Relaxed structures: Ti(0001) on YF3(001) (β-YF3 structure)

The metal film is strained to fit the substrate, and the learned potential PET-MAD placed it. DFT then relaxed the substrate's upper half and the film's two nearest planes, with the rest of the film rigid.

The strained film alone (48 Ti atoms), relaxed in r2SCAN+rVV10:
48
Lattice="6.3644 6.8384 0 -6.3644 6.8384 0 0 0 28.3128" pbc="T T F"
Ti -1.539 7.764 15.732
Ti -2.046 10.632 15.725
Ti -3.584 5.64 15.797
Ti 3.811 6.64 15.753
Ti 3.261 9.506 15.757
Ti 1.781 4.604 15.851
Ti -0.952 5.099 15.936
Ti 1.209 7.456 15.938
Ti -4.074 8.572 15.88
Ti -0.432 2.284 15.968
Ti 0.697 10.302 15.995
Ti 0.148 13.139 15.983
Ti 4.442 8.145 17.945
Ti -0.888 9.325 17.909
Ti -1.38 12.134 17.927
Ti 2.893 3.175 18.05
Ti 0.275 3.83 18.041
Ti -2.442 4.152 17.951
Ti -0.299 6.644 18.042
Ti -2.951 7.068 17.999
Ti 0.805 0.996 18.07
Ti 2.366 6.024 18.059
Ti 1.851 8.916 18.093
Ti 1.343 11.808 18.086
Ti -0.417 2.364 20.422
Ti 1.704 4.644 20.422
Ti -0.947 5.214 20.422
Ti -3.599 5.784 20.422
Ti 3.826 6.923 20.422
Ti 1.174 7.493 20.422
Ti -1.478 8.063 20.422
Ti -4.13 8.633 20.422
Ti 3.295 9.773 20.422
Ti 0.644 10.343 20.422
Ti -2.008 10.912 20.422
Ti 0.113 13.192 20.422
Ti 0.644 1.225 22.735
Ti 2.765 3.504 22.735
Ti 0.113 4.074 22.735
Ti -2.539 4.644 22.735
Ti 4.886 5.784 22.735
Ti 2.235 6.354 22.735
Ti -0.417 6.923 22.735
Ti -3.069 7.493 22.735
Ti 4.356 8.633 22.735
Ti 1.704 9.203 22.735
Ti -0.948 9.773 22.735
Ti 1.174 12.052 22.735

The substrate's slab alone (48 F and 16 Y atoms), relaxed in r2SCAN+rVV10:
64
Lattice="6.3644 6.8384 0 -6.3644 6.8384 0 0 0 28.3128" pbc="T T F"
F 2.521 3.185 5.501
F -3.842 7.071 5.5
F 2.522 7.071 5.5
F 2.521 10.023 5.501
F 0.271 5.128 6.167
F 0.271 11.967 6.167
Y -2.383 8.547 6.3
Y 3.981 8.547 6.3
Y -3.988 5.128 6.665
Y 2.376 5.128 6.665
F -0.283 1.709 6.825
F -0.283 8.548 6.825
F -2.026 3.858 6.897
F -2.026 6.398 6.897
F 4.338 6.398 6.897
F -2.026 10.697 6.897
F 1.156 3.779 8.04
F -5.208 6.478 8.039
F 1.156 6.478 8.039
F 1.156 10.618 8.04
Y -0.738 5.129 8.245
F -3.347 8.548 8.199
F 3.018 8.548 8.199
Y -0.738 11.967 8.245
Y 0.832 1.71 8.853
Y 0.832 8.548 8.853
F -3.043 5.129 8.955
F 3.321 5.129 8.955
F -1.056 2.987 9.094
F -1.056 7.271 9.094
F 5.308 7.271 9.094
F -1.056 9.825 9.094
F 2.146 2.99 10.251
F -4.218 7.268 10.251
F 2.146 7.268 10.251
F 2.146 9.828 10.251
F 0.238 5.129 10.382
F 0.238 11.967 10.382
Y -2.376 8.548 10.508
Y 3.988 8.548 10.508
F -0.163 1.709 11.141
Y -3.9 5.129 11.101
Y 2.464 5.129 11.101
F -0.163 8.548 11.141
F -1.998 3.786 11.297
F -1.998 6.471 11.297
F 4.366 6.471 11.297
F -1.998 10.625 11.297
F 1.178 3.856 12.461
F -5.187 6.401 12.461
F 1.178 6.401 12.461
F -3.46 8.548 12.525
F 2.905 8.548 12.525
F 1.178 10.694 12.461
Y -0.783 5.129 12.679
Y -0.783 11.967 12.679
Y 0.797 1.709 13.042
Y 0.797 8.548 13.042
F -2.886 5.129 13.18
F 3.479 5.129 13.18
F -0.657 3.185 13.842
F -0.657 7.071 13.842
F 5.708 7.071 13.842
F -0.657 10.024 13.842

The strained film alone (48 Ti atoms), relaxed in r2SCAN+rVV10:
48
Lattice="6.3644 6.8384 0 -6.3644 6.8384 0 0 0 28.3128" pbc="T T F"
Ti 0.616 1.453 16.194
Ti 2.738 3.733 16.194
Ti 0.086 4.303 16.194
Ti -2.566 4.872 16.194
Ti 4.859 6.012 16.194
Ti 2.208 6.582 16.194
Ti -0.444 7.152 16.194
Ti -3.096 7.722 16.194
Ti 4.329 8.861 16.194
Ti 1.677 9.431 16.194
Ti -0.975 10.001 16.194
Ti 1.147 12.281 16.194
Ti 1.243 2.932 18.341
Ti -1.409 3.502 18.341
Ti 3.364 5.212 18.341
Ti 0.713 5.782 18.341
Ti -1.939 6.352 18.341
Ti -4.591 6.922 18.341
Ti 5.486 7.491 18.341
Ti 2.834 8.061 18.341
Ti 0.182 8.631 18.341
Ti -2.47 9.201 18.341
Ti 2.304 10.911 18.341
Ti -0.348 11.48 18.341
Ti 0.635 1.559 20.74
Ti 2.756 3.839 20.74
Ti 0.104 4.409 20.74
Ti -2.548 4.979 20.74
Ti 4.878 6.118 20.74
Ti 2.226 6.688 20.74
Ti -0.426 7.258 20.74
Ti -3.078 7.828 20.74
Ti 4.347 8.968 20.74
Ti 1.695 9.538 20.74
Ti -0.956 10.107 20.74
Ti 1.165 12.387 20.74
Ti 1.165 3.269 23.053
Ti -1.487 3.839 23.053
Ti 3.286 5.549 23.053
Ti 0.634 6.118 23.053
Ti -2.017 6.688 23.053
Ti -4.669 7.258 23.053
Ti 5.408 7.828 23.053
Ti 2.756 8.398 23.053
Ti 0.104 8.968 23.053
Ti -2.548 9.538 23.053
Ti 2.226 11.247 23.053
Ti -0.426 11.817 23.053
